Relaxed surfaces of NbBe2 (P63/mmc)

Miller indices refer to the conventional cell with roughly a = 4.6 Å, c = 7.5 Å. A slab's termination, or an adsorbate's site, needn't be the most stable one. Unless it was free, the lattice is the bulk crystal's, which may come from another functional.

A (0001) slab (16 Be and 8 Nb atoms), relaxed in r2SCAN+rVV10 with the first 8 atoms held:
24
Lattice="4.6336 0 0 -2.3168 4.0128 0 0 0 28.2767" pbc="T T F"
Be 0 0 11.601
Nb 2.317 1.338 12.098
Be 0 1.382 13.458
Be -1.12 3.322 13.458
Be 1.12 3.322 13.458
Nb 2.317 1.338 14.819
Be 0 0 15.315
Nb 0 2.675 15.812
Nb 2.317 1.338 7.431
Be 0 0 7.913
Nb 0 2.675 8.421
Be 1.214 0.701 9.721
Be 3.419 0.701 9.721
Be 2.317 2.611 9.721
Nb 0 2.675 11.089
Be 1.198 0.692 17.158
Be 3.435 0.692 17.158
Be 2.317 2.629 17.158
Nb 0 2.675 18.6
Be 0 0 18.968
Nb 2.317 1.338 19.596
Be 0 1.323 20.709
Be -1.171 3.351 20.709
Be 1.171 3.351 20.709

A (10-10) slab (24 Be and 12 Nb atoms), relaxed in r2SCAN+rVV10:
36
Lattice="4.6336 0 0 0 7.4286 0 0 0 25.5689" pbc="T T F"
Nb 0 4.345 7.493
Nb 0 6.798 7.493
Be 2.317 5.571 7.591
Be 1.128 1.857 8.25
Be 3.505 1.857 8.25
Be 2.317 3.728 8.8
Be 2.317 7.415 8.8
Be 1.117 5.571 9.485
Be 3.517 5.571 9.485
Nb 0 0.458 10.059
Be 2.317 1.857 10.149
Nb 0 3.256 10.059
Be 0 5.571 11.442
Nb 2.317 4.202 11.464
Nb 2.317 6.941 11.464
Be 1.191 1.857 12.089
Be 3.442 1.857 12.089
Be 0 0 12.784
Be 0 3.714 12.784
Be 1.191 5.571 13.48
Be 3.442 5.571 13.48
Nb 2.317 0.488 14.105
Be 0 1.857 14.127
Nb 2.317 3.227 14.105
Be 2.317 5.571 15.42
Nb 0 4.173 15.51
Nb 0 6.97 15.51
Be 1.117 1.857 16.084
Be 3.517 1.857 16.084
Be 2.317 0.013 16.769
Be 2.317 3.701 16.769
Be 1.128 5.571 17.319
Be 3.505 5.571 17.319
Be 2.317 1.857 17.978
Nb 0 0.631 18.076
Nb 0 3.083 18.076

A (10-11) slab (48 Be and 24 Nb atoms), relaxed in r2SCAN+rVV10 with the first 26 atoms held:
72
Lattice="8.7552 0 0 -2.4522 8.9368 0 0 0 25.3718" pbc="T T F"
Nb 0.278 0.076 10.921
Nb -0.948 4.545 10.921
Be 2.275 1.786 11.47
Be 1.642 4.094 11.47
Be 1.049 6.254 11.47
Be 0.416 8.562 11.47
Be 3.851 3.459 11.745
Be 2.625 7.927 11.745
Be 6.653 0.664 12.02
Be 6.06 2.824 12.02
Be 5.427 5.132 12.02
Be 4.834 7.293 12.02
Nb -0.105 2.373 12.57
Nb -1.332 6.842 12.57
Be 1.682 0.462 13.177
Nb 4.272 1.172 13.158
Be 0.456 4.93 13.177
Nb 3.046 5.641 13.158
Be 7.002 4.324 13.51
Be 5.776 8.792 13.51
Be 4.793 3.718 13.843
Be 3.567 8.186 13.843
Nb 2.203 3.007 13.863
Nb 0.977 7.475 13.863
Nb 6.581 1.806 14.451
Nb 5.355 6.274 14.451
Nb 0.253 7.273 7.603
Be 4.678 0.022 8.104
Be 3.551 4.594 8.149
Be 2.806 6.837 8.094
Be 4.176 2.329 8.158
Be 5.071 6.201 8.427
Be 6.278 1.71 8.463
Be -1.517 5.613 8.632
Be -2.119 7.804 8.638
Be 8.411 1.126 8.699
Be 7.808 3.32 8.689
Nb 2.28 0.581 8.91
Nb 1.037 5.134 8.914
Nb 5.479 3.913 9.568
Nb 4.251 8.364 9.589
Be 2.895 3.198 9.701
Be 1.615 7.651 9.698
Be 0.7 2.593 10.031
Be -0.508 7.07 10.023
Nb 4.613 1.26 10.338
Nb 3.393 5.743 10.332
Be 7.236 1.982 10.377
Be 6.02 6.459 10.362
Be 0.441 1.34 15.009
Be -0.184 3.535 14.997
Be -0.827 5.776 15.023
Be -1.421 8.019 15.024
Be 2.591 0.719 15.237
Be 1.352 5.172 15.229
Be 4.82 0.057 15.504
Be 4.213 2.354 15.509
Be 3.586 4.597 15.508
Be 2.939 6.875 15.505
Nb 6.195 4.1 16.148
Nb 4.981 8.569 16.125
Be 7.982 2.185 16.63
Nb 1.916 2.927 16.622
Be 6.732 6.65 16.692
Nb 0.575 7.378 16.663
Be 5.767 1.483 16.856
Be 4.466 6.119 16.856
Be 3.598 0.906 17.17
Be 2.305 5.534 17.164
Nb -0.171 4.619 17.304
Nb 1.065 0.46 17.353
Nb 2.829 7.981 17.787

A (20-21) slab (48 Be and 24 Nb atoms), relaxed in r2SCAN+rVV10 with the first 26 atoms held:
72
Lattice="4.6336 0 0 2.3168 15.3896 0 0 0 25.9496" pbc="T T F"
Be 2.317 2.539 10.812
Nb 2.317 14.474 11.264
Be 3.513 8.098 11.597
Be 5.754 8.098 11.597
Nb 4.634 10.539 11.587
Be 2.317 0.386 11.661
Be 2.317 6.125 11.78
Be 2.317 11.864 11.899
Nb 4.634 1.711 11.973
Be 1.12 4.152 11.963
Be 3.513 4.152 11.963
Nb 4.634 13.166 12.296
Be 2.317 9.711 12.749
Nb 4.634 6.256 13.201
Nb 2.317 2.321 13.524
Be 3.513 15.27 13.534
Be 5.754 15.27 13.534
Be 2.317 7.558 13.598
Be 2.317 13.297 13.717
Be 4.634 3.646 13.836
Nb 4.634 8.883 13.91
Be 3.513 11.324 13.9
Be 5.754 11.324 13.9
Nb 2.317 4.948 14.233
Be 4.634 1.493 14.686
Nb 4.634 13.428 15.138
Nb 2.317 0.071 7.526
Nb 2.317 11.66 7.739
Be 4.634 1.36 7.884
Be 3.487 9.168 7.936
Be 5.78 9.168 7.936
Nb 2.317 2.688 8.097
Be 4.634 7.212 8.117
Be 4.634 12.957 8.144
Be 1.19 5.191 8.246
Be 3.443 5.191 8.246
Nb 2.317 14.18 8.538
Be 4.634 10.836 8.871
Nb 2.317 7.262 9.231
Nb 4.634 3.302 9.618
Be 1.157 0.919 9.682
Be 3.477 0.919 9.682
Be 4.634 8.635 9.761
Be 4.634 14.377 9.881
Be 2.317 4.651 10.005
Nb 2.317 9.973 9.993
Be 3.438 12.366 10.017
Be 5.829 12.366 10.017
Nb 4.634 5.987 10.349
Be 1.196 7.056 15.483
Be 3.438 7.056 15.483
Nb 2.317 9.453 15.507
Be 2.317 14.756 15.488
Be 4.634 5.048 15.625
Be 4.634 10.782 15.734
Nb 2.317 0.726 15.839
Be 1.155 3.122 15.836
Be 3.478 3.122 15.836
Nb 2.317 12.174 16.275
Be 4.634 8.592 16.626
Nb 2.317 5.233 16.958
Be 3.437 14.286 17.305
Be 5.83 14.286 17.305
Nb 4.634 1.307 17.403
Be 4.634 6.471 17.353
Be 4.634 12.222 17.377
Be 3.485 10.266 17.565
Be 5.782 10.266 17.565
Be 2.317 2.668 17.655
Nb 2.317 7.767 17.762
Nb 4.634 3.973 18.006
Be 2.317 0.55 18.231

A (11-22) slab (48 Be and 24 Nb atoms), relaxed in r2SCAN+rVV10 with the first 24 atoms held:
72
Lattice="8.0255 0 0 0 8.7552 0 0 0 25.8544" pbc="T T F"
Nb 1.338 2.203 11.321
Nb 2.675 6.581 11.321
Be 3.322 0.416 11.617
Be 7.335 0.456 11.552
Be 4.013 2.625 11.584
Be 0.691 4.793 11.617
Be 4.704 4.834 11.552
Be 0 7.002 11.584
Nb 6.688 3.046 11.847
Nb 5.35 7.424 11.847
Be 2.631 4.2 12.567
Be 1.382 8.578 12.567
Nb 5.35 0.977 13.287
Nb 6.688 5.355 13.287
Be 0.691 3.608 13.518
Be 3.322 7.985 13.518
Be 0 1.399 13.55
Be 4.704 3.567 13.582
Be 4.013 5.776 13.55
Be 7.335 7.945 13.582
Nb 2.675 1.82 13.813
Nb 1.338 6.198 13.813
Be 6.644 2.974 14.533
Be 5.394 7.352 14.533
Nb 2.721 0.276 7.462
Nb 1.292 4.654 7.462
Be 3.363 2.866 7.83
Be 7.383 2.872 7.8
Be 0.649 7.244 7.83
Be 4.655 7.249 7.8
Be 8.024 0.669 7.858
Nb 5.217 1.009 7.881
Be 4.015 5.047 7.858
Nb 6.822 5.387 7.881
Be 1.373 2.267 8.612
Be 2.64 6.645 8.612
Nb 5.383 3.413 9.337
Nb 6.655 7.791 9.337
Be 3.336 1.653 9.607
Be 0.014 3.842 9.637
Be 0.677 6.03 9.607
Be 3.999 8.22 9.637
Be 7.323 1.629 9.672
Be 4.715 6.007 9.672
Nb 2.657 4.264 9.811
Nb 1.356 8.642 9.811
Be 5.378 1.05 10.585
Be 6.661 5.427 10.585
Nb 2.654 4.138 15.323
Nb 1.359 8.515 15.323
Be 3.979 0.175 15.532
Be 4.697 2.397 15.479
Be 0.034 4.552 15.532
Be 7.341 6.774 15.479
Be 0.707 2.368 15.562
Be 3.306 6.746 15.562
Nb 6.647 0.636 15.761
Nb 5.391 5.014 15.761
Be 2.662 1.759 16.533
Be 1.35 6.137 16.533
Nb 6.778 2.958 17.243
Nb 5.261 7.336 17.243
Be 4.055 3.349 17.346
Be 7.983 7.726 17.346
Be 4.694 1.145 17.405
Be 0.67 1.16 17.365
Be 3.343 5.537 17.365
Be 7.344 5.523 17.405
Nb 1.327 3.749 17.715
Nb 2.685 8.127 17.715
Be 6.739 0.533 18.168
Be 5.3 4.911 18.168

A (10-12) slab (32 Be and 16 Nb atoms), relaxed in r2SCAN+rVV10 with the first 19 atoms held:
48
Lattice="4.6336 0 0 0 10.9359 0 0 0 25.3038" pbc="T T F"
Be 1.197 3.278 10.675
Be 3.437 3.278 10.675
Nb 0 0.897 11.024
Be 2.317 8.239 11.144
Be 0 5.046 11.569
Be 2.317 10.514 11.569
Be 2.317 1.854 11.993
Nb 0 9.195 12.113
Be 1.197 6.815 12.462
Be 3.437 6.815 12.462
Nb 2.317 4.402 12.842
Nb 0 2.746 13.021
Be 1.12 0.333 13.401
Be 3.513 0.333 13.401
Nb 2.317 8.888 13.75
Be 0 5.294 13.87
Be 2.317 2.101 14.294
Be 0 7.569 14.294
Be 0 9.845 14.719
Nb 2.317 10.251 7.52
Nb 0 8.603 7.662
Be 1.139 6.204 8.067
Be 3.495 6.204 8.067
Nb 2.317 3.818 8.282
Be 0 0.211 8.466
Be 2.317 8.025 8.839
Be 0 2.492 8.968
Be 0 4.714 9.268
Nb 2.317 1.222 9.361
Be 1.138 9.754 9.741
Be 3.496 9.754 9.741
Nb 0 7.365 10.051
Nb 2.317 5.614 10.263
Nb 2.317 6.306 14.879
Be 1.105 3.892 15.192
Be 3.528 3.892 15.192
Nb 0 1.527 15.578
Nb 2.317 10.729 15.847
Be 1.14 8.342 16.079
Be 3.494 8.342 16.079
Nb 0 5.933 16.521
Be 2.317 2.489 16.582
Be 2.317 4.669 16.895
Be 0 10.186 16.877
Be 2.317 6.828 17.232
Nb 0 3.454 17.525
Be 1.188 1.028 17.71
Be 3.446 1.028 17.71

A (11-20) slab (40 Be and 20 Nb atoms), relaxed in r2SCAN+rVV10:
60
Lattice="7.4286 0 0 0 8.0255 0 0 0 26.2875" pbc="T T F"
Be 1.857 3.347 7.592
Be 5.571 4.678 7.592
Nb 4.175 2.709 8.52
Nb 6.968 2.709 8.52
Nb 0.461 5.316 8.52
Nb 3.254 5.316 8.52
Be 1.857 1.382 8.59
Be 5.571 6.644 8.59
Be 0 0 8.719
Be 3.714 0 8.719
Be 5.571 0.684 9.721
Be 1.857 3.351 9.709
Be 5.571 4.674 9.709
Be 1.857 7.342 9.721
Nb 0.475 1.369 10.816
Nb 3.239 1.369 10.816
Be 5.571 2.652 10.815
Be 0 4.013 10.818
Be 3.714 4.013 10.818
Be 1.857 5.373 10.815
Nb 4.189 6.657 10.816
Nb 6.953 6.657 10.816
Be 5.571 0.686 11.956
Be 1.857 3.325 12.028
Be 5.571 4.701 12.028
Be 1.857 7.339 11.956
Be 0 0 13.144
Be 3.714 0 13.144
Be 1.857 1.373 13.144
Nb 4.208 2.672 13.144
Nb 6.934 2.672 13.144
Nb 0.494 5.353 13.144
Nb 3.22 5.353 13.144
Be 5.571 6.652 13.144
Be 5.571 0.686 14.331
Be 1.857 3.325 14.259
Be 5.571 4.701 14.259
Be 1.857 7.339 14.331
Nb 0.475 1.369 15.472
Nb 3.239 1.369 15.472
Be 5.571 2.652 15.473
Be 0 4.013 15.47
Be 3.714 4.013 15.47
Be 1.857 5.373 15.473
Nb 4.189 6.657 15.472
Nb 6.953 6.657 15.472
Be 5.571 0.684 16.567
Be 1.857 3.351 16.578
Be 5.571 4.674 16.578
Be 1.857 7.342 16.567
Be 0 0 17.569
Be 3.714 0 17.569
Be 1.857 1.382 17.697
Be 5.571 6.644 17.697
Nb 4.175 2.709 17.768
Nb 6.968 2.709 17.768
Nb 0.461 5.316 17.768
Nb 3.254 5.316 17.768
Be 1.857 3.347 18.695
Be 5.571 4.678 18.695

A (10-13) slab (40 Be and 20 Nb atoms), relaxed in r2SCAN+rVV10 with the first 24 atoms held:
60
Lattice="4.6336 0 0 2.3168 14.1459 0 0 0 24.7413" pbc="T T F"
Be 2.317 11.418 10.632
Be 2.317 0.486 10.831
Be 4.634 3.701 11.029
Nb 2.317 7.251 11.605
Be 3.513 9.654 11.72
Be 5.754 9.654 11.72
Nb 4.634 12.095 11.813
Be 4.634 5.852 11.884
Be 1.12 2.049 12.048
Be 3.513 2.049 12.048
Nb 2.317 13.755 11.956
Nb 2.317 4.453 12.164
Be 4.634 8.003 12.739
Be 2.317 11.217 12.938
Be 2.317 0.286 13.137
Nb 4.634 3.836 13.712
Be 1.197 6.239 13.828
Be 3.437 6.239 13.828
Nb 2.317 8.68 13.92
Be 2.317 2.437 13.992
Nb 4.634 10.34 14.063
Be 3.513 12.78 14.156
Be 5.754 12.78 14.156
Nb 4.634 1.038 14.271
Nb 2.317 13.988 7.464
Be 1.181 2.324 7.608
Be 3.452 2.324 7.608
Nb 2.317 4.686 7.628
Nb 4.634 6.364 7.788
Be 4.634 12.684 7.842
Nb 2.317 11.379 7.906
Be 3.47 8.837 8.015
Be 5.798 8.837 8.015
Be 2.317 0.627 8.545
Be 4.634 3.921 8.707
Be 2.317 7.06 8.881
Nb 4.634 10.685 9.443
Be 3.417 13.059 9.64
Be 5.85 13.059 9.64
Nb 4.634 1.311 9.661
Nb 2.317 3.049 9.784
Be 2.317 9.296 9.829
Be 1.196 5.45 9.914
Be 3.438 5.45 9.914
Nb 4.634 7.836 10.013
Be 2.317 4.568 14.8
Be 4.634 7.79 14.95
Be 2.317 11.064 15.239
Nb 2.317 0.384 15.853
Be 1.149 2.809 15.85
Be 3.484 2.809 15.85
Be 2.317 13.177 15.974
Nb 4.634 5.307 16.061
Be 3.464 9.341 16.154
Be 5.803 9.341 16.154
Nb 2.317 6.916 16.258
Nb 4.634 11.834 16.315
Be 4.634 1.103 16.686
Be 2.317 4.376 16.903
Be 4.634 7.712 17.066

A (20-23) slab (56 Be and 28 Nb atoms), relaxed in r2SCAN+rVV10 with the first 36 atoms held:
84
Lattice="4.6336 0 0 2.3168 19.1222 0 0 0 26.2718" pbc="T T F"
Nb 4.634 13.614 10.933
Be 2.317 3.246 11.14
Nb 2.317 7.43 11.087
Nb 4.634 18.184 11.193
Nb 2.317 12 11.347
Be 1.12 5.123 11.773
Be 3.513 5.123 11.773
Be 2.317 14.643 11.824
Be 2.317 16.956 11.92
Be 4.634 0.146 12.015
Be 1.197 9.666 12.067
Be 3.437 9.666 12.067
Nb 4.634 2.789 12.492
Nb 4.634 15.728 12.646
Be 4.634 11.543 12.699
Nb 4.634 7.359 12.752
Nb 2.317 1.175 12.906
Be 3.437 13.421 13.331
Be 5.83 13.421 13.331
Be 2.317 3.819 13.383
Be 2.317 6.131 13.479
Be 2.317 8.444 13.574
Be 3.513 17.964 13.626
Be 5.754 17.964 13.626
Nb 2.317 11.087 14.051
Nb 4.634 4.903 14.205
Be 4.634 0.719 14.258
Nb 2.317 15.657 14.311
Nb 4.634 9.473 14.465
Be 1.197 2.597 14.89
Be 3.437 2.597 14.89
Be 4.634 12.117 14.942
Be 4.634 14.429 15.037
Be 4.634 16.742 15.133
Be 1.12 7.139 15.184
Be 3.513 7.139 15.184
Be 1.172 3.801 7.608
Be 3.462 3.801 7.608
Nb 2.317 16.099 7.956
Nb 4.634 1.45 8.064
Be 4.634 5.654 8.244
Nb 4.634 14.51 8.342
Be 4.634 17.132 8.759
Be 2.317 0.317 8.933
Be 2.317 2.513 8.898
Be 1.137 7.496 8.87
Be 3.497 7.496 8.87
Be 3.49 12.248 9.075
Be 5.777 12.248 9.075
Nb 2.317 5.259 9.315
Nb 2.317 18.262 9.503
Nb 2.317 9.889 9.584
Be 2.317 14.128 9.597
Nb 4.634 3.588 9.783
Be 3.499 15.948 10.227
Be 5.768 15.948 10.227
Be 4.634 6.302 10.324
Be 4.634 8.692 10.385
Be 1.117 1.348 10.492
Be 3.517 1.348 10.492
Be 4.634 10.954 10.501
Nb 2.317 0.326 15.628
Be 2.317 8.979 15.78
Nb 2.317 13.243 15.801
Nb 2.317 4.829 15.884
Nb 2.317 17.761 16.129
Be 3.528 10.918 16.41
Be 5.739 10.918 16.41
Be 4.634 1.421 16.495
Be 4.634 3.631 16.46
Be 4.634 5.92 16.677
Be 3.498 15.423 16.7
Be 5.769 15.423 16.7
Nb 4.634 8.605 17.091
Be 4.634 17.369 17.226
Nb 2.317 2.484 17.303
Nb 4.634 13.121 17.513
Nb 2.317 7.032 17.553
Be 1.131 0.122 17.804
Be 3.502 0.122 17.804
Be 2.317 9.658 17.907
Be 2.317 11.869 18.033
Be 2.317 14.087 18.054
Nb 4.634 10.731 18.648

A (11-23) slab (56 Be and 28 Nb atoms), relaxed in r2SCAN+rVV10 with the first 31 atoms held:
84
Lattice="8.0255 0 0 4.0128 10.1731 0 0 0 26.283" pbc="T T F"
Nb 5.35 1.896 10.941
Be 8.026 2.259 11.28
Nb 2.675 2.622 11.619
Be 4.704 4.38 11.731
Be 8.716 4.432 11.675
Be 9.407 9.493 11.703
Nb 6.688 6.191 11.787
Be 4.013 6.554 12.126
Be 6.644 3.615 12.549
Nb 9.363 6.917 12.465
Be 11.347 8.728 12.521
Nb 1.338 0.313 12.633
Be 7.335 8.675 12.577
Be 4.013 0.676 12.972
Nb 6.688 1.039 13.311
Be 4.704 2.85 13.367
Be 8.716 2.797 13.423
Be 5.394 7.91 13.395
Nb 2.675 4.608 13.478
Be 8.026 4.971 13.818
Be 2.631 2.032 14.241
Nb 5.35 5.334 14.157
Be 7.335 7.145 14.213
Be 3.322 7.093 14.269
Nb 9.363 8.904 14.324
Be 4.013 9.266 14.664
Nb 6.688 9.629 15.003
Be 4.704 1.215 15.114
Be 0.691 1.267 15.059
Be 9.407 6.327 15.087
Nb 6.688 3.026 15.17
Nb 1.329 1.349 7.583
Nb 5.281 5.034 7.646
Be 3.407 3.197 7.676
Be 7.334 3.278 7.717
Be 10.752 8.306 7.74
Be 8.032 5.4 8.083
Nb 2.796 5.717 8.192
Be 5.357 2.563 8.423
Be 8.749 7.547 8.379
Nb 6.597 9.326 8.353
Be 4.656 7.524 8.46
Be 4.03 9.695 8.855
Nb 9.362 10.107 8.989
Be 3.319 1.61 9.2
Be 7.335 1.687 9.192
Nb 1.352 3.418 9.174
Be 6.657 6.795 9.153
Be 4.022 3.869 9.649
Nb 6.667 4.227 9.885
Be 1.377 0.875 10.029
Be 4.691 6.01 10.006
Be 8.734 5.977 10.048
Nb 10.678 7.777 10.108
Be 8.026 8.159 10.403
Nb 5.381 8.485 10.747
Be 3.338 0.105 10.795
Be 2.641 5.197 10.844
Be 7.309 0.091 10.896
Be 4.032 3.364 15.529
Nb 9.386 3.758 15.842
Be 6.654 0.47 15.919
Be 3.324 5.546 15.896
Be 7.353 5.527 15.934
Nb 5.396 7.32 16.097
Be 8.032 7.669 16.31
Be 8.734 9.884 16.688
Be 5.401 4.721 16.797
Nb 10.706 8.098 16.754
Be 4.71 9.845 16.754
Nb 2.663 1.435 16.962
Be 8.016 1.843 17.082
Be 7.375 4.011 17.469
Be 3.309 3.957 17.557
Be 6.719 9.016 17.59
Nb 5.407 2.14 17.656
Nb 9.239 5.805 17.741
Be 4.029 6.117 17.857
Be 1.29 3.209 18.204
Be 4.685 8.235 18.234
Nb 6.799 6.472 18.309
Be 8.694 8.303 18.301
Nb 6.691 0.022 18.399
Be 4.093 0.183 18.647

A (20-21) slab (96 Be and 48 Nb atoms), relaxed in r2SCAN+rVV10:
144
Lattice="4.6336 0 0 0 30.7791 0 0 0 26.4019" pbc="T T F"
Be 0 3.464 7.712
Nb 2.317 0.055 7.955
Nb 0 15.434 7.999
Nb 2.317 11.66 8.215
Nb 0 27.056 8.193
Be 0 1.356 8.305
Be 2.317 16.725 8.342
Be 1.15 9.169 8.389
Be 3.484 9.169 8.389
Be 1.172 24.564 8.376
Be 3.462 24.564 8.376
Nb 0 18.052 8.54
Be 2.317 22.605 8.546
Nb 2.317 2.712 8.557
Be 1.196 5.131 8.628
Be 3.438 5.131 8.628
Be 0 7.214 8.554
Be 0 12.946 8.628
Be 2.317 28.346 8.608
Be 1.126 20.572 8.68
Be 3.507 20.572 8.68
Nb 2.317 14.165 9.021
Nb 0 29.578 9.007
Be 0 10.827 9.35
Be 2.317 26.227 9.327
Nb 2.317 7.252 9.657
Nb 0 22.651 9.657
Be 1.159 0.905 10.128
Be 3.474 0.905 10.128
Nb 0 3.308 10.107
Be 1.161 16.291 10.147
Be 3.473 16.291 10.147
Nb 2.317 18.675 10.056
Be 0 8.645 10.218
Be 2.317 24.025 10.203
Be 2.317 29.762 10.343
Be 2.317 4.664 10.447
Be 0 14.364 10.368
Be 0 20.033 10.435
Nb 0 25.361 10.437
Nb 2.317 9.972 10.456
Be 1.195 12.357 10.505
Be 3.438 12.357 10.505
Be 1.121 27.753 10.481
Be 3.512 27.753 10.481
Nb 0 6.012 10.782
Nb 2.317 21.373 10.773
Be 0 17.909 11.249
Be 2.317 2.522 11.273
Nb 0 29.845 11.73
Nb 2.317 14.463 11.757
Be 1.141 8.097 12.045
Be 3.493 8.097 12.045
Be 1.176 23.487 12.029
Be 3.457 23.487 12.029
Nb 2.317 25.932 12.04
Be 2.317 0.383 12.139
Nb 0 10.533 12.064
Be 2.317 6.134 12.206
Be 0 15.765 12.159
Be 0 21.522 12.196
Nb 0 1.703 12.441
Be 1.121 4.16 12.395
Be 3.513 4.16 12.395
Be 2.317 11.852 12.404
Nb 2.317 17.107 12.425
Be 1.19 19.538 12.383
Be 3.443 19.538 12.383
Be 0 27.244 12.378
Nb 0 13.16 12.788
Nb 2.317 28.553 12.766
Be 2.317 9.71 13.217
Be 0 25.101 13.185
Nb 0 6.259 13.636
Nb 2.317 21.652 13.614
Nb 2.317 2.33 13.961
Be 2.317 7.568 14.024
Be 1.127 15.274 14.018
Be 3.507 15.274 14.018
Nb 0 17.705 13.977
Be 0 22.96 13.998
Be 1.196 30.652 14.007
Be 3.438 30.652 14.007
Be 2.317 13.29 14.206
Be 2.317 19.047 14.242
Be 0 28.677 14.196
Be 0 3.649 14.263
Nb 2.317 24.279 14.338
Nb 0 8.88 14.362
Be 1.141 11.325 14.373
Be 3.493 11.325 14.373
Be 1.176 26.715 14.357
Be 3.458 26.715 14.357
Nb 0 20.349 14.645
Nb 2.317 4.967 14.672
Be 0 1.511 15.129
Be 2.317 16.902 15.153
Nb 0 13.439 15.629
Nb 2.317 28.8 15.62
Be 1.196 7.059 15.92
Be 3.438 7.059 15.92
Be 1.121 22.454 15.897
Be 3.512 22.454 15.897
Nb 0 24.84 15.945
Nb 2.317 9.451 15.965
Be 2.317 14.779 15.966
Be 2.317 20.448 16.034
Be 0 30.148 15.955
Be 0 5.05 16.059
Be 0 10.786 16.199
Be 2.317 26.167 16.183
Nb 2.317 0.724 16.295
Be 1.157 3.128 16.273
Be 3.476 3.128 16.273
Nb 0 16.137 16.346
Be 1.156 18.521 16.255
Be 3.477 18.521 16.255
Nb 2.317 12.16 16.744
Nb 0 27.56 16.745
Be 0 8.585 17.075
Be 2.317 23.985 17.052
Nb 2.317 5.234 17.395
Nb 0 20.647 17.381
Be 1.19 14.24 17.721
Be 3.443 14.24 17.721
Nb 0 1.321 17.845
Be 0 6.465 17.794
Be 2.317 21.866 17.774
Be 2.317 27.598 17.848
Be 1.121 29.68 17.773
Be 3.513 29.68 17.773
Be 0 12.207 17.856
Nb 2.317 16.76 17.862
Be 1.145 10.248 18.026
Be 3.489 10.248 18.026
Be 1.167 25.643 18.013
Be 3.466 25.643 18.013
Be 2.317 2.676 18.096
Be 0 18.087 18.06
Nb 2.317 7.756 18.208
Nb 0 23.152 18.187
Nb 0 3.977 18.447
Nb 2.317 19.378 18.403
Be 2.317 0.569 18.69

A (10-13) slab (80 Be and 40 Nb atoms), relaxed in r2SCAN+rVV10:
120
Lattice="9.2671 0 0 2.3168 14.1459 0 0 0 25.3164" pbc="T T F"
Be 9.267 0.02 7.629
Be 2.341 3.233 7.859
Be 6.926 3.234 7.857
Nb 4.629 6.693 8.18
Nb 9.272 6.684 8.182
Be 3.438 9.144 8.387
Be 5.809 9.132 8.381
Be 8.088 9.135 8.381
Be 10.466 9.146 8.388
Nb 6.949 11.516 8.407
Nb 2.318 11.645 8.35
Nb 4.614 13.259 8.526
Nb 9.288 13.26 8.527
Be 2.317 5.323 8.555
Be 6.95 5.324 8.553
Be 1.165 1.556 8.711
Be 3.491 1.575 8.739
Be 5.776 1.575 8.738
Be 8.102 1.556 8.709
Nb 4.634 3.99 8.726
Nb 9.266 3.988 8.681
Be 2.317 7.425 9.289
Be 6.95 7.431 9.289
Be 4.627 10.764 9.466
Be 9.274 10.764 9.466
Be 2.316 13.955 9.742
Be 6.95 13.954 9.673
Nb 2.31 3.334 10.259
Nb 6.957 3.336 10.257
Be 1.101 5.743 10.381
Be 8.17 5.744 10.38
Be 3.529 5.752 10.39
Be 5.734 5.752 10.389
Nb 4.63 8.147 10.429
Nb 9.27 8.145 10.426
Nb 6.952 9.9 10.548
Be 4.634 1.956 10.615
Be 9.266 1.95 10.596
Nb 2.315 9.888 10.561
Be 3.438 12.301 10.677
Be 5.834 12.303 10.678
Be 8.068 12.303 10.678
Be 10.462 12.301 10.677
Nb 2.317 0.523 10.828
Nb 6.95 0.523 10.828
Be 4.634 4.102 11.428
Be 9.267 4.095 11.409
Be 2.317 7.318 11.608
Be 6.95 7.319 11.607
Be 4.633 10.528 11.802
Be 9.268 10.527 11.802
Nb 2.317 14.081 12.414
Nb 6.95 14.079 12.416
Be 1.191 2.337 12.514
Be 3.449 2.338 12.514
Be 5.82 2.343 12.514
Be 8.074 2.341 12.515
Nb 2.315 4.759 12.592
Nb 6.952 4.768 12.594
Nb 9.265 6.449 12.723
Nb 4.636 6.458 12.725
Be 4.634 12.681 12.658
Be 9.267 12.681 12.658
Be 3.502 8.879 12.802
Be 5.76 8.88 12.802
Be 8.143 8.876 12.802
Be 10.397 8.875 12.802
Nb 2.317 11.284 12.901
Nb 6.95 11.282 12.902
Be 2.317 0.689 13.514
Be 6.95 0.69 13.514
Be 4.633 3.899 13.708
Be 9.267 3.898 13.709
Be 2.316 7.115 13.889
Be 6.951 7.122 13.908
Nb 4.634 10.694 14.489
Nb 9.267 10.694 14.488
Be 3.434 13.06 14.638
Be 5.829 13.062 14.639
Be 8.072 13.062 14.639
Be 10.467 13.059 14.638
Be 2.316 9.261 14.701
Be 6.951 9.267 14.721
Nb 4.635 1.329 14.755
Nb 9.266 1.318 14.769
Nb 2.32 3.07 14.888
Nb 6.948 3.072 14.891
Be 1.217 5.465 14.928
Be 3.421 5.466 14.927
Be 5.85 5.474 14.935
Be 8.047 5.473 14.937
Nb 4.641 7.883 15.057
Nb 9.26 7.881 15.06
Be 2.317 11.409 15.643
Be 6.951 11.408 15.575
Be 2.323 0.453 15.85
Be 6.943 0.453 15.851
Be 4.634 3.792 16.027
Be 9.267 3.786 16.027
Nb 2.316 7.227 16.59
Nb 6.951 7.229 16.635
Be 3.46 9.642 16.577
Be 10.441 9.642 16.578
Be 5.785 9.661 16.606
Be 8.115 9.662 16.607
Be 4.633 5.894 16.761
Be 9.268 5.893 16.764
Nb 4.653 12.104 16.79
Nb 9.247 12.103 16.79
Be 1.141 2.085 16.936
Be 3.513 2.073 16.93
Be 5.752 2.071 16.929
Be 8.129 2.083 16.935
Nb 2.318 13.847 16.909
Nb 6.949 13.718 16.966
Nb 2.322 4.524 17.136
Nb 6.945 4.533 17.134
Be 4.61 7.984 17.457
Be 9.291 7.983 17.459
Be 6.95 11.197 17.687
